Relaxed structures from a DFT study of interstitial H near the interface of amorphous HfO2 on amorphous InGaZnO4

They can include metastable forms and reference structures, such as a clean host or a free molecule. Learned potentials proposed many of the starting structures, and made any amorphous part.

A periodic cell (Ga20HHf40In20O160Zn20, charge +1), relaxed in r2SCAN:
261
Lattice="11 0 0 0 11 0 0 0 26.3517" pbc="T T T"
O 7.876 1.02 0.038
O 6.062 8.38 0.115
In 1.735 9.302 0.259
O 4.388 5.703 0.436
O 5.202 0.068 0.458
Ga 0.891 4.351 0.748
O 3.45 8.259 0.672
In 9.487 2.209 0.876
O 10.383 5.599 0.907
Zn 5.259 2.017 1.002
O 0.203 7.968 1.13
O 7.649 9.773 1.522
Zn 6.989 7.505 1.621
O 7.192 5.432 1.714
In 4.841 9.563 1.829
O 0.731 10.324 1.816
In 1.897 1.049 1.942
In 9.704 9.559 1.879
O 0.792 2.859 2.004
O 1.857 5.386 1.998
Zn 7.289 0.591 2.072
O 3.689 2.149 2.199
In 3.66 6.592 2.224
O 6.673 2.433 2.32
Ga 9.001 5.526 2.274
O 8.798 7.47 2.329
Ga 0.664 6.785 2.491
O 9.277 0.868 2.622
O 9.245 3.673 2.653
O 5.37 7.756 2.798
O 3.198 10.445 2.83
Zn 2.968 3.761 2.916
Zn 6.204 4.199 2.931
O 1.996 7.852 3.123
O 5.857 10.864 3.387
O 4.514 4.881 3.466
Ga 1.604 9.625 3.597
Zn 4.238 0.927 3.725
O 10.475 5.943 3.659
In 0.118 3.856 3.807
Zn 8.163 2.458 3.854
O 10.368 9.307 3.932
O 1.232 0.622 4.095
O 7.682 6.005 4.536
In 9.14 7.621 4.54
In 10.198 0.399 4.601
O 2.009 4.001 4.596
In 5.8 7.208 4.776
Ga 6.842 10.397 4.844
O 3.678 6.831 4.944
O 6.764 3.295 5
O 7.31 8.674 4.984
O 8.171 0.703 5.215
O 10.203 2.644 5.201
O 3.741 1.733 5.39
O 2.075 9.446 5.447
In 3.656 4.822 5.565
Ga 7.272 4.821 5.888
In 2.025 0.634 6.104
Zn 5.426 2.178 6.064
Ga 3.006 8.017 6.131
O 5.974 0.103 6.323
O 5.647 5.615 6.319
O 9.928 7.539 6.488
O 10.967 10.761 6.498
O 4.772 8.475 6.707
Zn 0.402 8.817 6.789
Ga 10.635 3.07 6.951
Ga 7.737 0.992 7.085
O 0.081 4.785 7.423
O 8.346 4.901 7.386
O 1.833 7.444 7.409
Ga 4.881 10.149 7.471
O 1.001 1.939 7.614
O 3.285 4.501 7.584
Ga 9.766 6.112 7.591
O 6.468 2.271 7.687
Zn 5.558 6.967 7.738
O 3.147 10.732 7.713
O 9.192 2.178 7.764
Zn 1.747 5.621 8.1
O 8.46 10.601 8.055
In 10.396 0.406 8.447
O 7.204 7.271 8.687
O 0.595 9.552 8.837
In 7.798 3.48 8.921
O 5.754 10.422 9.04
Zn 2.022 2.281 9.175
Ga 4.199 4.534 9.269
O 4.51 6.443 9.262
O 10.261 6.688 9.331
In 7.562 9.197 9.253
Ga 2.379 10.003 9.262
Zn 5.494 1.396 9.438
O 3.933 2.675 9.556
O 6.096 4.478 10.013
O 3.647 8.907 9.997
O 2.398 5.397 10.111
Ga 10.896 8.348 10.074
O 2.153 0.472 10.294
O 7.17 1.966 10.266
O 10.085 0.942 10.414
Ga 3.152 7.144 10.539
O 9.033 3.975 10.57
In 6.328 6.597 10.556
O 9.27 9.047 10.601
Ga 9.634 5.7 10.776
O 1.335 2.755 10.957
O 1.394 7.911 11.069
O 6.488 8.776 11.089
Ga 4.918 9.842 11.106
O 5.066 0.669 11.313
In 8.295 0.647 11.35
Zn 0.643 0.618 11.561
In 3.392 1.834 11.582
Ga 1.703 4.412 11.638
O 8.181 6.432 11.619
Zn 6.742 3.334 11.697
O 0 5.219 11.906
O 4.541 6.749 11.88
O 3.491 3.916 12.141
In 9.86 3.224 12.425
In 8.568 8.444 12.544
O 0.283 9.956 12.56
O 4.221 9.412 12.782
O 7.918 2.167 12.877
Ga 4.457 5.228 12.884
Ga 1.052 8.33 12.956
O 8.072 10.504 13.022
O 6.18 4.525 13.143
O 10.768 1.559 13.203
O 2.648 1.015 13.338
O 2.008 6.695 13.442
O 10.384 7.487 13.35
Zn 5.507 8.241 13.476
O 1.174 3.918 13.593
Zn 7.755 5.785 13.691
O 7.207 7.617 13.839
Zn 10.253 10.714 13.939
O 9.384 4.594 13.973
Hf 0.216 5.726 14.114
Zn 3.274 10.317 14.153
Hf 1.423 2.123 14.459
Hf 7.413 0.971 14.609
O 4.249 5.516 14.714
O 1.841 8.856 14.739
O 5.647 2.259 15.057
Hf 2.98 7.133 15.262
O 4.703 8.212 15.319
Hf 5.665 4.238 15.386
O 8.955 10.876 15.383
O 0.66 0.311 15.517
O 8.426 2.358 15.704
O 7.339 5.203 15.662
O 6.083 10.836 15.719
O 1.637 5.658 15.826
O 2.87 2.615 15.851
O 0.094 2.787 15.942
O 10.187 6.02 15.898
O 3.351 10.723 16.064
Hf 9.177 4.271 16.169
Hf 4.515 1.266 16.509
Hf 9.989 1.152 16.559
Hf 1.298 9.734 16.702
Hf 5.821 9.05 16.762
O 7.495 8.054 16.922
O 2.39 7.855 17.137
O 10.788 8.266 17.126
O 5.38 4.286 17.328
Hf 0.582 6.415 17.427
Hf 1.748 3.352 17.479
O 10.869 4.348 17.641
O 10.466 10.613 17.829
O 8.293 4.617 17.949
O 5.072 7.414 17.912
O 5.838 1.471 18.034
Hf 6.724 6.117 18.134
Hf 9.022 8.758 18.125
O 9.32 1.989 18.289
O 3.46 2.273 18.261
O 2.232 10.27 18.349
O 5.087 9.926 18.529
O 2.098 5.141 18.553
O 7.945 10.41 18.556
O 1.019 2.013 18.714
Hf 3.53 8.505 18.999
Hf 5.206 3.223 19.137
O 8.107 7.185 19.187
Hf 9.782 3.803 19.269
O 10.576 6.121 19.318
Hf 9.638 0.432 19.63
Hf 6.291 0.256 19.736
Hf 2.563 0.842 19.664
O 5.819 5.302 19.691
O 1.649 7.771 19.683
O 9.962 8.929 19.971
O 6.829 2.506 20.15
O 4.55 1.264 20.38
Hf 1.383 5.791 20.36
O 8.611 4.79 20.536
O 0.475 0.196 20.639
O 2.969 9.923 20.614
O 0.412 4.042 20.732
O 4.244 7.602 20.658
O 9.63 2.233 20.758
O 4.152 3.824 20.784
O 8.087 0.164 20.921
Hf 9.249 6.694 20.9
Hf 0.763 9.119 21.027
O 2.274 1.982 21.385
O 5.955 9.934 21.475
Hf 4.673 5.718 21.577
Hf 7.535 3.523 21.726
O 0.152 7.029 21.75
Hf 0.376 2.29 21.762
O 7.898 7.823 21.86
O 2.54 5.931 21.982
Hf 4.167 9.197 22.245
Hf 4.131 2.341 22.311
O 6.512 5.188 22.274
Hf 7.87 9.775 22.391
O 2.053 8.701 22.61
O 10.088 9.56 22.57
O 3.892 0.203 22.855
O 6.146 2.391 22.857
O 8.963 5.624 22.87
H 1.723 0.246 23.044
O 5.085 7.364 23.085
O 4.151 4.288 23.203
O 8.661 2.903 23.295
O 0.91 0.631 23.426
O 0.344 3.227 23.526
Hf 1.528 6.958 23.454
Hf 7.251 6.701 23.553
O 8.507 0.088 23.999
O 7.249 8.736 24.119
O 3.29 2.137 24.309
Hf 9.667 4.396 24.37
Hf 10.351 10.329 24.418
O 6.105 0.282 24.536
O 3.967 9.25 24.515
Hf 7.275 1.984 24.592
O 0.106 5.972 24.6
O 2.955 6.329 24.698
Hf 4.12 0.224 24.883
O 5.898 5.808 24.883
O 0.617 8.586 24.902
Hf 1.26 2.097 25.043
Hf 4.032 4.339 25.172
O 8.494 6.296 25.27
Hf 4.585 7.401 25.322
O 5.591 3.037 25.711
O 8.259 3.569 25.679
O 10.764 0.841 25.752
Hf 7.248 10.004 25.786
O 10.776 3.358 25.948
Hf 10.167 7.223 25.881
O 9.297 9.213 25.877
O 2.278 3.685 26.025
O 2.377 0.399 26.122
Zn 6.883 4.849 26.263

A periodic cell (Ga20HHf40In20O160Zn20, net moment 1 μB), relaxed in r2SCAN:
261
Lattice="11 0 0 0 11 0 0 0 26.3517" pbc="T T T"
O 7.88 1.037 0.03
O 6.086 8.377 0.074
O 4.385 5.737 0.427
In 1.804 9.402 0.39
O 5.175 0.077 0.459
Ga 0.9 4.399 0.726
O 3.485 8.28 0.68
In 9.487 2.265 0.89
O 10.374 5.657 0.896
Zn 5.234 2.029 1.01
O 0.271 8.01 1.043
O 7.602 9.81 1.522
Zn 6.995 7.543 1.615
O 7.191 5.476 1.721
In 4.862 9.601 1.862
In 9.68 9.641 1.867
O 0.701 10.379 1.865
In 1.855 1.121 1.952
O 0.758 2.923 1.991
O 1.858 5.434 1.977
Zn 7.28 0.637 2.073
O 3.667 2.188 2.2
In 3.667 6.623 2.239
O 8.834 7.529 2.246
O 6.67 2.473 2.29
Ga 8.999 5.57 2.275
Ga 0.66 6.834 2.445
O 9.26 0.896 2.63
O 9.235 3.715 2.654
O 5.384 7.789 2.796
O 3.173 10.478 2.8
Zn 2.964 3.809 2.913
Zn 6.211 4.227 2.939
O 1.982 7.907 3.097
O 4.516 4.919 3.445
O 5.837 10.915 3.397
O 10.473 6.004 3.632
Ga 1.585 9.671 3.615
Zn 4.201 0.96 3.729
In 0.109 3.911 3.817
Zn 8.168 2.491 3.866
O 10.355 9.347 3.923
O 1.226 0.67 4.109
O 7.701 6.05 4.51
In 9.152 7.666 4.534
In 10.19 0.433 4.618
O 2.004 4.053 4.586
In 5.803 7.256 4.784
Ga 6.834 10.442 4.847
O 3.671 6.857 4.926
O 6.755 3.343 4.979
O 7.319 8.72 4.957
O 8.16 0.747 5.221
O 10.187 2.684 5.2
O 3.726 1.764 5.396
O 2.071 9.476 5.45
In 3.674 4.84 5.56
Ga 7.286 4.864 5.868
In 2.016 0.671 6.125
Zn 5.412 2.227 6.066
Ga 3 8.039 6.122
O 5.964 0.132 6.33
O 5.661 5.661 6.305
O 9.928 7.572 6.49
O 10.96 10.788 6.511
O 4.77 8.497 6.697
Zn 0.398 8.847 6.807
Ga 10.62 3.1 6.957
Ga 7.726 1.02 7.093
O 0.082 4.816 7.412
O 8.347 4.925 7.376
O 1.838 7.473 7.415
Ga 4.875 10.17 7.472
O 0.984 1.968 7.63
O 3.294 4.524 7.585
Ga 9.763 6.139 7.588
O 6.452 2.299 7.69
Zn 5.552 6.991 7.742
O 3.139 10.748 7.725
O 9.181 2.205 7.773
Zn 1.751 5.64 8.085
O 8.451 10.625 8.059
In 10.382 0.438 8.466
O 7.202 7.285 8.692
In 7.778 3.51 8.918
O 0.584 9.572 8.852
O 5.742 10.429 9.051
Zn 2.008 2.293 9.191
Ga 4.192 4.543 9.274
O 4.506 6.463 9.268
O 10.26 6.698 9.334
In 7.562 9.211 9.258
Ga 2.374 10.011 9.267
Zn 5.482 1.406 9.435
O 3.918 2.679 9.566
O 6.077 4.489 10.029
O 3.639 8.917 10.015
O 2.404 5.395 10.119
Ga 10.892 8.354 10.078
O 2.146 0.474 10.312
O 7.155 1.985 10.266
O 10.053 0.961 10.448
Ga 3.149 7.149 10.545
O 9.037 3.978 10.558
In 6.327 6.604 10.555
O 9.267 9.048 10.617
Ga 9.636 5.7 10.773
O 1.311 2.753 10.975
O 1.39 7.907 11.074
O 6.488 8.778 11.105
Ga 4.918 9.847 11.112
In 8.235 0.613 11.341
O 5.077 0.674 11.33
Zn 0.622 0.596 11.562
In 3.388 1.824 11.587
Ga 1.704 4.41 11.638
O 8.179 6.42 11.625
Zn 6.716 3.312 11.705
O 0 5.215 11.907
O 4.542 6.747 11.894
O 3.487 3.903 12.152
In 9.849 3.182 12.383
In 8.556 8.426 12.549
O 0.292 9.947 12.58
O 4.228 9.41 12.794
O 7.897 2.137 12.885
Ga 4.454 5.22 12.882
Ga 1.048 8.314 12.957
O 8.085 10.486 13.049
O 10.756 1.538 13.222
O 6.173 4.504 13.156
O 2.651 0.999 13.348
O 2.006 6.683 13.434
O 10.379 7.475 13.358
Zn 5.503 8.22 13.473
O 1.176 3.902 13.593
Zn 7.759 5.76 13.684
O 7.201 7.59 13.849
Zn 10.225 10.692 13.937
O 9.377 4.551 13.961
Hf 0.202 5.702 14.091
Zn 3.261 10.298 14.157
Hf 1.404 2.104 14.443
Hf 7.411 0.944 14.619
O 4.239 5.491 14.718
O 1.84 8.836 14.751
O 5.64 2.23 15.061
Hf 2.973 7.112 15.257
O 4.7 8.185 15.324
Hf 5.658 4.211 15.376
O 8.952 10.849 15.409
O 0.663 0.283 15.537
O 8.423 2.325 15.722
O 7.33 5.18 15.673
O 6.074 10.805 15.725
O 2.861 2.58 15.848
O 1.614 5.642 15.788
O 0.087 2.755 15.938
O 10.158 5.993 15.879
O 3.345 10.689 16.077
Hf 9.168 4.232 16.163
Hf 4.5 1.239 16.509
Hf 9.997 1.115 16.577
Hf 1.312 9.712 16.717
Hf 5.816 9.021 16.768
O 7.494 8.026 16.931
O 2.379 7.818 17.141
O 10.779 8.247 17.108
O 5.374 4.25 17.321
Hf 0.55 6.386 17.373
Hf 1.736 3.297 17.461
O 10.857 4.309 17.632
O 5.064 7.376 17.911
O 10.473 10.575 17.851
O 5.831 1.426 18.026
O 8.289 4.585 17.95
Hf 6.737 6.089 18.109
Hf 9.028 8.729 18.14
O 9.315 1.951 18.309
O 3.451 2.248 18.268
O 2.267 10.22 18.377
O 2.103 5.114 18.481
O 5.094 9.877 18.551
O 7.952 10.372 18.567
O 1.008 1.927 18.66
Hf 3.531 8.463 19.013
Hf 5.213 3.177 19.116
O 8.1 7.154 19.186
Hf 9.784 3.76 19.274
O 10.562 6.125 19.265
Hf 6.294 0.223 19.736
Hf 9.666 0.411 19.651
Hf 2.526 0.802 19.697
O 5.836 5.272 19.677
O 1.658 7.759 19.709
O 9.972 8.884 20.005
O 6.837 2.454 20.133
Hf 1.367 5.742 20.255
O 4.533 1.204 20.372
O 0.494 0.132 20.625
O 8.63 4.76 20.554
O 0.406 4.022 20.657
O 4.255 7.568 20.673
O 2.914 9.861 20.705
O 9.655 2.205 20.792
O 4.209 3.772 20.775
O 8.098 0.144 20.918
Hf 9.249 6.674 20.896
Hf 0.763 9.085 21.081
O 2.251 1.997 21.379
Hf 4.725 5.667 21.537
O 5.973 9.896 21.472
Hf 7.541 3.473 21.714
O 0.165 6.941 21.708
O 7.888 7.813 21.836
Hf 0.37 2.304 21.871
O 2.574 5.759 21.858
Hf 4.122 2.3 22.307
O 6.549 5.168 22.267
Hf 4.204 9.197 22.269
Hf 7.908 9.754 22.381
O 10.103 9.547 22.631
O 2.014 8.533 22.745
O 3.992 0.198 22.848
O 6.159 2.38 22.846
O 8.979 5.696 22.884
O 5.116 7.365 23.087
O 4.184 4.265 23.191
O 8.69 2.946 23.305
Hf 1.583 6.665 23.312
O 0.568 0.91 23.459
O 0.422 3.516 23.492
Hf 7.238 6.717 23.547
O 8.45 0.174 23.954
O 7.287 8.759 24.109
H 1.362 8.98 24.119
O 3.253 2.127 24.278
Hf 9.667 4.458 24.37
Hf 10.305 10.587 24.4
O 3.957 9.254 24.512
O 6.084 0.311 24.569
Hf 7.259 2.016 24.607
O 0.089 6.146 24.611
O 2.987 6.285 24.65
Hf 4.095 0.241 24.878
O 5.897 5.802 24.878
O 0.748 8.99 24.918
Hf 1.215 2.131 25.018
Hf 4.048 4.343 25.163
O 8.472 6.308 25.296
Hf 4.583 7.403 25.339
O 5.579 3.027 25.703
O 8.252 3.595 25.681
Hf 7.228 10.032 25.784
O 10.758 0.924 25.927
O 10.77 3.436 25.913
Hf 10.099 7.296 25.899
O 9.319 9.288 25.878
O 2.286 3.729 26.005
O 2.369 0.467 26.135
Zn 6.899 4.888 26.274

A periodic cell (Ga20HHf40In20O160Zn20, net moment 1 μB), relaxed in r2SCAN:
261
Lattice="11 0 0 0 11 0 0 0 26.3517" pbc="T T T"
O 7.89 1.01 0.032
O 6.077 8.363 0.108
In 1.747 9.285 0.269
O 4.396 5.69 0.428
O 5.209 0.052 0.452
O 3.467 8.245 0.667
Ga 0.89 4.337 0.751
In 9.493 2.204 0.895
O 10.373 5.575 0.893
Zn 5.268 2.004 1.012
O 0.222 7.943 1.13
O 7.651 9.768 1.517
Zn 6.999 7.502 1.631
O 7.2 5.428 1.719
In 4.849 9.556 1.837
O 0.736 10.311 1.806
In 9.711 9.553 1.887
In 1.896 1.039 1.954
O 0.78 2.842 1.998
O 1.863 5.377 1.99
Zn 7.303 0.582 2.087
O 3.692 2.137 2.195
In 3.677 6.575 2.23
O 6.694 2.425 2.306
Ga 9.009 5.52 2.282
O 8.813 7.469 2.318
Ga 0.685 6.778 2.505
O 9.292 0.841 2.618
O 9.25 3.663 2.66
O 5.38 7.75 2.8
O 3.201 10.434 2.828
Zn 2.985 3.75 2.927
Zn 6.226 4.186 2.952
O 2.019 7.846 3.122
O 5.861 10.858 3.388
O 4.526 4.878 3.452
Ga 1.609 9.614 3.61
Zn 4.239 0.916 3.733
O 10.484 5.937 3.655
In 0.126 3.845 3.817
Zn 8.18 2.452 3.878
O 10.393 9.292 3.933
O 1.237 0.607 4.094
O 7.697 6 4.526
In 9.154 7.615 4.548
In 10.205 0.384 4.614
O 2.018 3.999 4.595
In 5.808 7.208 4.786
Ga 6.845 10.395 4.851
O 6.766 3.3 4.991
O 3.684 6.811 4.955
O 7.324 8.673 4.977
O 8.174 0.705 5.214
O 10.206 2.631 5.207
O 3.738 1.725 5.392
O 2.084 9.433 5.456
In 3.68 4.797 5.576
Ga 7.289 4.82 5.886
In 2.029 0.628 6.116
Zn 5.42 2.188 6.074
Ga 3.015 8.003 6.141
O 5.978 0.1 6.33
O 5.667 5.615 6.327
O 9.941 7.537 6.496
O 10.976 10.754 6.51
O 4.784 8.468 6.71
Zn 0.414 8.814 6.806
Ga 10.641 3.066 6.96
Ga 7.743 0.992 7.09
O 0.094 4.781 7.424
O 8.358 4.899 7.388
O 1.847 7.444 7.432
Ga 4.889 10.142 7.479
O 1.003 1.933 7.632
O 3.296 4.492 7.603
Ga 9.778 6.108 7.598
O 6.469 2.269 7.693
Zn 5.572 6.962 7.747
O 3.155 10.726 7.726
O 9.196 2.177 7.774
Zn 1.759 5.614 8.103
O 8.467 10.599 8.058
In 10.4 0.408 8.464
O 7.219 7.266 8.702
In 7.799 3.484 8.924
O 0.602 9.551 8.856
O 5.758 10.411 9.056
Zn 2.03 2.275 9.189
Ga 4.208 4.526 9.283
O 4.521 6.442 9.275
O 10.278 6.677 9.342
In 7.578 9.193 9.265
Ga 2.389 9.997 9.271
Zn 5.5 1.387 9.438
O 3.94 2.663 9.575
O 6.096 4.474 10.037
O 3.655 8.9 10.014
O 2.414 5.384 10.132
Ga 10.91 8.336 10.084
O 2.169 0.461 10.316
O 7.17 1.971 10.271
O 10.076 0.944 10.441
O 9.045 3.967 10.575
In 6.342 6.589 10.563
Ga 3.163 7.136 10.55
O 9.285 9.032 10.621
Ga 9.65 5.689 10.784
O 1.338 2.74 10.979
O 1.406 7.897 11.087
O 6.503 8.765 11.111
Ga 4.932 9.835 11.111
In 8.262 0.613 11.342
O 5.096 0.66 11.335
Zn 0.643 0.608 11.565
In 3.41 1.815 11.592
O 8.194 6.413 11.636
Zn 6.736 3.315 11.705
Ga 1.717 4.397 11.651
O 0.012 5.205 11.922
O 4.556 6.739 11.901
O 3.506 3.896 12.16
In 9.858 3.193 12.412
In 8.574 8.425 12.555
O 0.313 9.954 12.584
O 4.231 9.401 12.79
O 7.916 2.142 12.886
Ga 4.47 5.212 12.892
Ga 1.064 8.32 12.967
O 8.109 10.49 13.049
O 10.78 1.552 13.23
O 6.191 4.506 13.164
O 2.675 1.008 13.361
O 10.398 7.477 13.368
O 2.019 6.685 13.461
Zn 5.512 8.212 13.466
O 1.201 3.912 13.61
Zn 7.772 5.767 13.691
O 7.214 7.598 13.854
Zn 10.236 10.705 13.928
O 9.397 4.569 13.981
Hf 0.227 5.71 14.117
Zn 3.287 10.302 14.161
Hf 1.434 2.114 14.462
Hf 7.43 0.959 14.619
O 4.259 5.498 14.726
O 1.855 8.842 14.757
O 5.663 2.245 15.069
Hf 2.991 7.115 15.272
O 4.713 8.194 15.321
Hf 5.681 4.224 15.389
O 8.968 10.864 15.406
O 0.679 0.303 15.535
O 8.444 2.346 15.713
O 7.352 5.194 15.677
O 6.095 10.823 15.726
O 1.651 5.638 15.842
O 2.884 2.6 15.863
O 10.2 6.007 15.906
O 0.113 2.778 15.955
O 3.371 10.704 16.075
Hf 9.191 4.258 16.172
Hf 4.524 1.254 16.515
Hf 10.01 1.139 16.567
Hf 1.31 9.722 16.704
Hf 5.828 9.037 16.76
O 7.505 8.046 16.925
O 2.401 7.839 17.149
O 10.799 8.254 17.131
O 5.393 4.272 17.335
Hf 0.594 6.403 17.434
Hf 1.76 3.342 17.482
O 10.881 4.337 17.651
O 10.475 10.599 17.84
O 5.083 7.399 17.915
O 5.849 1.458 18.04
O 8.306 4.6 17.955
Hf 6.735 6.101 18.133
Hf 9.032 8.747 18.126
O 9.332 1.974 18.298
O 3.472 2.262 18.27
O 2.243 10.257 18.354
O 5.099 9.911 18.533
O 2.11 5.129 18.562
O 7.955 10.397 18.564
O 1.03 1.999 18.715
Hf 3.539 8.493 19.002
Hf 5.219 3.211 19.143
O 8.119 7.17 19.187
Hf 9.792 3.786 19.274
O 10.587 6.112 19.323
Hf 9.647 0.417 19.637
Hf 6.3 0.242 19.74
Hf 2.574 0.83 19.668
O 5.83 5.292 19.693
O 1.658 7.761 19.69
O 9.97 8.919 19.973
O 6.841 2.496 20.154
O 4.562 1.251 20.384
Hf 1.392 5.779 20.367
O 8.62 4.776 20.536
O 0.486 0.183 20.641
O 2.981 9.912 20.617
O 0.421 4.029 20.734
O 4.252 7.588 20.659
O 9.64 2.219 20.768
O 4.162 3.813 20.786
O 8.095 0.154 20.927
Hf 9.258 6.678 20.903
Hf 0.77 9.108 21.033
O 2.285 1.972 21.384
O 5.965 9.919 21.476
Hf 4.682 5.706 21.582
Hf 7.548 3.51 21.734
Hf 0.388 2.278 21.768
O 0.16 7.016 21.754
O 7.91 7.809 21.859
O 2.549 5.921 21.987
Hf 4.141 2.329 22.316
O 6.521 5.174 22.274
Hf 4.177 9.186 22.25
Hf 7.883 9.761 22.395
O 2.062 8.69 22.612
O 10.101 9.547 22.568
O 3.901 0.191 22.856
O 6.154 2.38 22.855
O 8.971 5.605 22.867
H 1.737 0.237 23.043
O 5.097 7.349 23.082
O 4.16 4.277 23.204
O 8.668 2.889 23.306
O 0.921 0.62 23.42
O 0.355 3.216 23.527
Hf 1.533 6.949 23.463
Hf 7.261 6.687 23.555
O 8.519 0.068 23.998
O 7.258 8.723 24.116
O 3.298 2.125 24.307
Hf 9.67 4.387 24.383
Hf 10.361 10.313 24.423
O 6.114 0.273 24.533
O 3.983 9.237 24.509
Hf 7.278 1.979 24.604
O 0.112 5.96 24.601
O 2.964 6.318 24.695
Hf 4.127 0.211 24.887
O 5.909 5.794 24.881
O 0.627 8.569 24.904
Hf 1.268 2.08 25.047
Hf 4.035 4.327 25.176
O 8.503 6.284 25.26
Hf 4.598 7.388 25.326
O 10.774 0.823 25.743
O 5.594 3.02 25.708
O 8.258 3.566 25.684
Hf 7.256 9.995 25.787
O 10.779 3.337 25.944
Hf 10.174 7.21 25.89
O 9.305 9.197 25.876
O 2.279 3.676 26.022
O 2.385 0.386 26.115
Zn 6.883 4.844 26.276
